Relaxed crystal structures

TiMo8 (I4/mmm), relaxed in r2SCAN:
{"group": "I4/mmm", "cell": {"a": 9.452, "c": 3.15}, "sites": [["Ti", "2a", 0, 0, 0], ["Mo", "8h", 0.3313, 0.3313, 0], ["Mo", "8i", 0.3326, 0, 0]]}

WNi2 (Immm), relaxed in LDA:
{"group": "Immm", "cell": {"a": 2.605, "b": 3.564, "c": 7.564}, "sites": [["W", "2a", 0, 0, 0], ["Ni", "4i", 0, 0, 0.3308]]}

Mg4Cu (P4/mbm), relaxed in r2SCAN:
{"group": "P4/mbm", "cell": {"a": 6.254, "c": 10.407}, "sites": [["Mg", "4g", 0.1718, 0.6718, 0], ["Mg", "8k", 0.3065, 0.8065, 0.2653], ["Mg", "2b", 0, 0, 0.5], ["Mg", "2c", 0, 0.5, 0.5], ["Cu", "4e", 0, 0, 0.1248]]}
